Relaxed structures from a DFT study of interstitial O in a stack of monoclinic HfO2(010) between Mo(110) electrodes with 5.6 more O per nm²

They can include metastable forms and reference structures, such as a clean host or a free molecule. Learned potentials proposed many of the starting structures, and made any amorphous part.

A periodic cell (Hf56Mo75O125), relaxed in r2SCAN:
256
Lattice="10.59 0 0 -1.6816 10.0883 0 -0.1836 -0.7258 30.254" pbc="T T T"
Mo 5.004 2.477 0
Mo -0.272 3.824 0.016
Mo 2.462 4.389 0.025
Mo -0.028 6.548 0.047
Mo 7.564 0.491 0.108
Mo 2.227 1.753 0.058
Mo 7.608 3.099 0.098
Mo 7.772 5.704 0.073
Mo 8.091 8.364 0.058
Mo 0.199 9.16 0.123
Mo 1.017 2.735 2.148
Mo 3.983 6.142 2.135
Mo 4.21 8.805 2.113
Mo 0.743 0.048 2.181
Mo 3.47 0.745 2.161
Mo 6.172 1.397 2.159
Mo 8.948 2.116 2.232
Mo 3.762 3.446 2.154
Mo 9.138 4.803 2.221
Mo 1.267 5.449 2.194
Mo 6.644 6.801 2.245
Mo -1.202 7.457 2.24
Mo 1.523 8.122 2.217
Mo 6.976 9.508 2.164
Mo 6.43 4.111 2.26
Mo 7.403 0.426 4.387
Mo 10.11 1.096 4.395
Mo 2.243 1.767 4.385
Mo 4.937 2.427 4.375
Mo 7.659 3.114 4.387
Mo -0.216 3.792 4.434
Mo 2.502 4.467 4.373
Mo 5.183 5.118 4.417
Mo 7.914 5.795 4.436
Mo 0.038 6.465 4.433
Mo 2.758 7.15 4.405
Mo 5.464 7.812 4.4
Mo 8.183 8.488 4.44
Mo 0.297 9.155 4.422
Mo 3.02 9.822 4.372
Mo 6.197 1.402 6.519
Mo 1.057 2.785 6.544
Mo 3.492 0.761 6.592
Mo 8.91 2.079 6.612
Mo 3.716 3.455 6.646
Mo 6.399 4.105 6.566
Mo 9.166 4.787 6.628
Mo 6.672 6.791 6.627
Mo 1.519 8.15 6.63
Mo 4.242 8.83 6.615
Mo 6.952 9.465 6.629
Mo 0.766 0.052 6.651
Mo 1.265 5.48 6.671
Mo 3.957 6.142 6.66
Mo -1.206 7.441 6.687
Mo 3.055 9.855 8.646
Mo 10.2 1.307 8.677
Mo 5.025 2.38 8.722
Mo 7.581 2.96 8.695
Mo 7.857 5.645 8.743
Mo 0.251 9.205 8.735
Mo 7.4 0.403 8.843
Mo 2.244 1.74 8.793
Mo 2.417 4.317 8.824
Mo 5.273 5.12 8.841
Mo -0.207 3.916 8.863
Mo 0.08 6.549 8.944
Mo 2.696 7.248 8.89
Mo 5.454 7.785 8.855
Mo 8.001 8.45 8.912
O 9.322 0.103 9.988
O 3.55 5.463 10.067
O 9.42 5.428 10.213
O -0.928 8.148 10.231
O -0.249 2.543 10.546
O 2.39 2.917 10.545
O 4.067 7.92 10.539
O 2.134 0.267 10.626
O 6.525 5.274 10.611
O 6.805 7.868 10.586
O 5 2.793 10.696
O 7.757 2.947 10.691
O 1.368 7.115 10.654
O 7.014 0.372 10.941
Hf 8.8 1.422 11.546
Hf 3.649 1.483 11.512
Hf 8.052 6.432 11.538
Hf 2.924 6.451 11.75
Hf 0.299 8.683 11.898
Hf 0.969 3.435 11.975
Hf 6.332 3.635 11.992
Hf 5.473 8.746 11.986
O 2.077 9.716 12.485
O 2.616 4.687 12.637
O 8.88 -0.302 12.694
O 7.97 4.805 12.748
O -1.173 7.361 12.882
O -0.407 2.245 13.059
O 2.256 2.196 13.053
O 4.894 2.293 13.122
O 6.764 7.307 13.122
O 4.125 7.387 13.098
O 7.551 2.296 13.158
O 1.494 7.359 13.174
O 0.071 4.753 13.317
O 5.302 4.824 13.353
O -0.643 9.76 13.402
O 6.299 -0.303 13.57
Hf 3.679 3.695 14.128
Hf 8.978 3.692 14.125
Hf 8.176 8.707 14.08
Hf 2.869 8.776 14.17
Hf 0.164 6.441 14.539
Hf 0.981 1.363 14.583
Hf 6.272 1.439 14.604
Hf 5.471 6.474 14.583
O 9.857 0.338 15.231
O 4.496 0.406 15.234
O 3.714 5.422 15.234
O 9.037 5.407 15.24
O 2.402 2.794 15.579
O 7.715 2.82 15.633
O -1.038 7.836 15.638
O 1.596 7.863 15.648
O 6.898 7.864 15.615
O -0.231 2.803 15.676
O 5.044 2.848 15.716
O 4.24 7.857 15.705
O 1.081 5.397 16.01
O 6.38 5.4 16.04
O 1.887 0.364 16.089
O 7.178 0.393 16.116
Hf 3.627 1.44 16.75
Hf 8.942 1.417 16.72
Hf 2.811 6.47 16.726
Hf 8.11 6.469 16.713
Hf 1.052 3.676 17.145
Hf 6.359 3.678 17.169
Hf 0.229 8.703 17.153
Hf 5.527 8.725 17.166
O 3.651 -0.318 17.822
O 8.956 -0.32 17.818
O 2.797 4.719 17.809
O 8.097 4.735 17.822
O -0.365 2.286 18.195
O 4.928 2.283 18.215
O -1.199 7.337 18.179
O 4.09 7.331 18.209
O 2.272 2.293 18.27
O 7.58 2.29 18.281
O 1.446 7.322 18.285
O 6.744 7.327 18.274
O 0.156 4.73 18.637
O 1.016 -0.33 18.671
O 6.307 -0.333 18.681
O 5.445 4.734 18.653
Hf 3.708 3.69 19.317
Hf 9.005 3.682 19.307
Hf 2.87 8.722 19.317
Hf 8.172 8.722 19.311
Hf 0.999 1.409 19.749
Hf 5.453 6.472 19.748
Hf 6.301 1.416 19.753
Hf 0.165 6.455 19.756
O 4.555 0.366 20.417
O 9.849 0.371 20.406
O 3.711 5.419 20.414
O 9.01 5.42 20.403
O 2.432 2.8 20.789
O 7.727 2.814 20.78
O 1.589 7.856 20.795
O 6.883 7.866 20.784
O -0.218 2.81 20.864
O 5.076 2.811 20.861
O -1.056 7.849 20.87
O 4.234 7.848 20.89
O 1.074 5.406 21.239
O 6.369 5.421 21.229
O 1.903 0.369 21.261
O 7.208 0.375 21.256
Hf 3.647 1.411 21.903
Hf 8.95 1.431 21.904
Hf 2.803 6.469 21.921
Hf 8.1 6.477 21.899
Hf 1.071 3.656 22.339
Hf 6.361 3.684 22.319
Hf 0.235 8.71 22.345
Hf 5.515 8.723 22.344
O 3.651 -0.318 23.027
O 8.952 -0.304 23.019
O 2.798 4.727 23.008
O 8.096 4.743 22.988
O -0.345 2.269 23.387
O 4.933 2.28 23.364
O 7.584 2.291 23.416
O -1.204 7.342 23.394
O 1.44 7.325 23.442
O 4.072 7.338 23.423
O 6.732 7.334 23.433
O 2.29 2.274 23.467
O 6.279 -0.323 23.828
O 0.158 4.729 23.804
O 5.435 4.731 23.799
O 1.046 -0.323 23.871
Hf 3.708 3.667 24.479
Hf 9.013 3.694 24.462
Hf 8.196 8.747 24.475
Hf 2.871 8.754 24.532
Hf 6.279 1.437 24.895
Hf 0.187 6.428 24.933
Hf 5.455 6.45 24.915
Hf 1.047 1.39 24.993
O 9.053 5.402 25.623
O 9.963 0.305 25.695
O 4.605 0.363 25.684
O 3.773 5.342 25.651
O 7.69 2.867 25.887
O 1.607 7.802 25.938
O 6.934 7.877 25.917
O -0.26 2.795 25.999
O 2.404 2.849 25.969
O 5.092 2.811 25.997
O -1.006 7.843 26.109
O 4.255 7.766 26.185
O 7.292 0.342 26.276
O 6.441 5.458 26.338
O 1.124 5.371 26.392
O 2.099 0.357 26.496
Hf 8.886 1.502 27.038
Hf 2.809 6.343 27.135
Hf 8.138 6.506 27.117
Hf 3.716 1.644 27.157
Hf 5.666 8.757 27.378
Hf 6.41 3.743 27.482
Hf 0.308 8.66 27.451
Hf 0.923 3.582 27.559
O 7.447 2.256 28.328
O 7.848 4.939 28.313
O 8.655 -0.086 28.425
O -0.357 1.992 28.501
O 4.744 3.093 28.5
O 6.791 7.406 28.48
O 1.978 7.779 28.46
O 2.239 2.314 28.578
O 2.21 4.896 28.558
O 4.244 0.449 28.696
O -0.929 7.286 28.709
O -0.361 4.517 28.776
O 4.239 6.063 28.861
O 1.11 -0.251 28.958
O 4.515 8.748 29.069
Mo 9.919 0.454 30.063
Mo 5.009 4.463 30.197
Mo 2.439 6.346 30.177
Mo 5.391 7.09 30.198
Mo 2.652 9.047 30.163

A periodic cell (Hf56Mo75O125), relaxed in r2SCAN:
256
Lattice="10.59 0 0 -1.6816 10.0883 0 -0.1836 -0.7258 30.254" pbc="T T T"
Mo 8.08 8.385 0.036
Mo 7.526 0.518 0.098
Mo 4.953 2.523 0.055
Mo 7.6 3.096 0.102
Mo 7.848 5.697 0.144
Mo 0.167 9.173 0.141
Mo -0.207 3.779 0.183
Mo 3.719 3.465 2.149
Mo 3.957 6.151 2.125
Mo 4.198 8.816 2.117
Mo 0.745 0.076 2.159
Mo 3.475 0.751 2.188
Mo 6.154 1.416 2.16
Mo 1.018 2.752 2.202
Mo 9.146 4.819 2.248
Mo 1.257 5.488 2.191
Mo 6.627 6.82 2.236
Mo -1.213 7.467 2.224
Mo 1.484 8.12 2.176
Mo 6.956 9.531 2.159
Mo 8.931 2.124 2.252
Mo 6.415 4.126 2.26
Mo 7.399 0.433 4.393
Mo 10.095 1.096 4.406
Mo 2.233 1.775 4.393
Mo 4.933 2.447 4.383
Mo 7.649 3.132 4.389
Mo -0.217 3.799 4.433
Mo 2.495 4.486 4.389
Mo 5.165 5.133 4.412
Mo 7.905 5.811 4.435
Mo 0.035 6.476 4.431
Mo 2.741 7.165 4.399
Mo 5.45 7.826 4.397
Mo 8.184 8.498 4.416
Mo 0.286 9.166 4.423
Mo 2.998 9.834 4.359
Mo 6.184 1.409 6.52
Mo 1.045 2.797 6.546
Mo 0.756 0.056 6.649
Mo 3.481 0.773 6.589
Mo 8.905 2.093 6.611
Mo 6.393 4.117 6.571
Mo 9.154 4.801 6.632
Mo 6.666 6.803 6.612
Mo 1.515 8.161 6.627
Mo 4.231 8.838 6.613
Mo 6.939 9.475 6.633
Mo 3.712 3.464 6.652
Mo 1.256 5.49 6.666
Mo 3.951 6.153 6.66
Mo -1.212 7.455 6.679
Mo 10.197 1.316 8.68
Mo 5.016 2.381 8.719
Mo 7.573 2.966 8.699
Mo 7.855 5.661 8.737
Mo 0.249 9.216 8.735
Mo 3.055 9.855 8.652
Mo 7.402 0.415 8.832
Mo 2.236 1.745 8.795
Mo 2.4 4.327 8.828
Mo 5.274 5.133 8.84
Mo -0.206 3.925 8.867
Mo 0.067 6.565 8.941
Mo 2.694 7.252 8.889
Mo 5.446 7.781 8.853
Mo 7.996 8.452 8.907
O 9.321 0.106 9.985
O 3.544 5.466 10.065
O 9.41 5.438 10.209
O -0.926 8.155 10.22
O -0.257 2.55 10.544
O 2.388 2.921 10.544
O 4.059 7.928 10.532
O 2.122 0.274 10.631
O 6.517 5.273 10.612
O 1.365 7.119 10.649
O 6.801 7.867 10.582
O 4.994 2.791 10.693
O 7.751 2.949 10.69
O 7.013 0.369 10.933
Hf 8.795 1.421 11.546
Hf 3.643 1.484 11.516
Hf 8.041 6.427 11.544
Hf 2.917 6.45 11.751
Hf 0.294 8.685 11.897
Hf 0.965 3.435 11.976
Hf 6.324 3.632 11.993
Hf 5.469 8.746 11.984
O 2.075 9.714 12.481
O 2.61 4.687 12.639
O 8.877 -0.304 12.691
O 7.962 4.801 12.749
O -1.178 7.361 12.875
O -0.411 2.241 13.057
O 2.253 2.195 13.052
O 4.89 2.291 13.12
O 6.759 7.306 13.12
O 4.122 7.384 13.092
O 7.546 2.292 13.155
O 1.489 7.358 13.17
O 0.064 4.751 13.311
O 5.297 4.823 13.35
O -0.646 9.758 13.4
O 6.295 -0.305 13.566
Hf 3.676 3.692 14.131
Hf 8.975 3.687 14.126
Hf 8.173 8.704 14.08
Hf 2.867 8.773 14.169
Hf 0.162 6.437 14.539
Hf 0.978 1.36 14.585
Hf 6.27 1.435 14.606
Hf 5.469 6.47 14.585
O 9.855 0.335 15.23
O 4.493 0.403 15.231
O 3.714 5.418 15.234
O 9.037 5.402 15.238
O 2.4 2.789 15.576
O 7.713 2.814 15.631
O -1.039 7.832 15.632
O 1.595 7.859 15.645
O 6.897 7.858 15.613
O -0.234 2.799 15.673
O 5.041 2.844 15.714
O 4.237 7.854 15.701
O 1.081 5.392 16.004
O 6.38 5.393 16.035
O 1.886 0.359 16.085
O 7.175 0.387 16.114
Hf 8.939 1.412 16.722
Hf 2.809 6.467 16.727
Hf 8.109 6.462 16.713
Hf 3.625 1.436 16.751
Hf 1.05 3.673 17.145
Hf 6.358 3.672 17.171
Hf 0.227 8.698 17.152
Hf 5.526 8.719 17.167
O 3.65 -0.322 17.821
O 8.954 -0.325 17.818
O 2.793 4.717 17.809
O 8.094 4.729 17.822
O -0.366 2.279 18.192
O 4.929 2.277 18.214
O -1.2 7.332 18.172
O 4.089 7.327 18.207
O 2.271 2.289 18.263
O 7.579 2.283 18.279
O 1.446 7.318 18.28
O 6.744 7.322 18.272
O 0.15 4.727 18.628
O 5.442 4.731 18.644
O 1.015 -0.334 18.666
O 6.307 -0.338 18.68
Hf 3.71 3.686 19.315
Hf 9.005 3.674 19.308
Hf 2.87 8.718 19.317
Hf 8.174 8.713 19.31
Hf 1 1.403 19.745
Hf 5.456 6.466 19.75
Hf 6.303 1.406 19.758
Hf 0.17 6.45 19.755
O 4.557 0.359 20.419
O 9.854 0.358 20.409
O 3.722 5.411 20.419
O 9.019 5.412 20.403
O 2.437 2.794 20.777
O 7.73 2.795 20.778
O 1.593 7.858 20.794
O 6.885 7.859 20.786
O -0.218 2.8 20.854
O 5.076 2.802 20.858
O -1.051 7.844 20.862
O 4.239 7.842 20.892
O 1.099 5.399 21.212
O 6.375 5.411 21.215
O 1.904 0.367 21.258
O 7.211 0.356 21.257
Hf 3.648 1.41 21.905
Hf 8.948 1.406 21.906
Hf 2.814 6.474 21.92
Hf 8.103 6.471 21.897
Hf 1.071 3.651 22.321
Hf 6.358 3.674 22.316
Hf 0.231 8.716 22.346
Hf 5.52 8.704 22.36
O 3.647 -0.311 23.041
O 8.947 -0.315 23.047
O 2.785 4.742 23.022
O 8.082 4.73 22.968
O -0.344 2.248 23.374
O 2.285 2.279 23.447
O 4.926 2.275 23.369
O 7.578 2.279 23.418
O -1.201 7.349 23.382
O 1.448 7.331 23.427
O 4.086 7.333 23.436
O 6.746 7.322 23.434
O 0.116 4.73 23.727
O 6.268 -0.318 23.823
O 5.439 4.726 23.784
O 1.048 -0.329 23.882
Hf 9.004 3.677 24.432
Hf 3.708 3.678 24.468
Hf 8.205 8.728 24.505
Hf 2.881 8.755 24.533
Hf 6.278 1.412 24.912
Hf 0.204 6.42 24.889
Hf 1.034 1.403 24.983
Hf 5.528 6.422 24.951
O 9.069 5.386 25.552
O 4.615 0.342 25.747
O 9.982 0.297 25.731
O 3.886 5.304 25.708
O 2.394 2.836 25.941
O 7.677 2.844 25.895
O 1.627 7.815 25.94
O 6.995 7.821 25.937
O -0.27 2.801 25.959
O 5.059 2.783 25.982
O -0.956 7.785 26.131
O 1.292 5.33 26.172
O 4.304 7.751 26.184
O 7.327 0.31 26.262
O 6.538 5.393 26.326
O 2.089 0.353 26.49
Hf 8.887 1.517 27.052
Hf 3.632 1.685 27.14
Hf 2.838 6.364 27.082
Hf 8.297 6.319 27.217
Hf 0.298 8.675 27.443
Hf 5.751 8.721 27.366
Hf 6.345 3.681 27.45
Hf 0.766 3.764 27.536
O -0.515 5.22 28.082
O 7.349 2.182 28.331
O 8.708 -0.089 28.424
O 7.685 4.829 28.407
O -0.513 2.303 28.501
O 2.096 2.406 28.511
O 4.678 3.074 28.497
O 2.17 4.982 28.512
O 6.816 7.344 28.488
O 1.972 7.796 28.451
O -1.061 7.489 28.802
O 3.88 0.515 28.868
O 4.256 6.048 28.871
O 1.122 -0.194 28.958
O 4.504 8.795 29.015
Mo -0.287 5.723 30.046
Mo 9.92 0.401 30.096
Mo 2.128 1.088 30.182
Mo 2.163 3.702 30.206
Mo 4.928 4.479 30.227
Mo 2.408 6.396 30.152
Mo 5.381 7.112 30.189
Mo 2.67 9.026 30.184
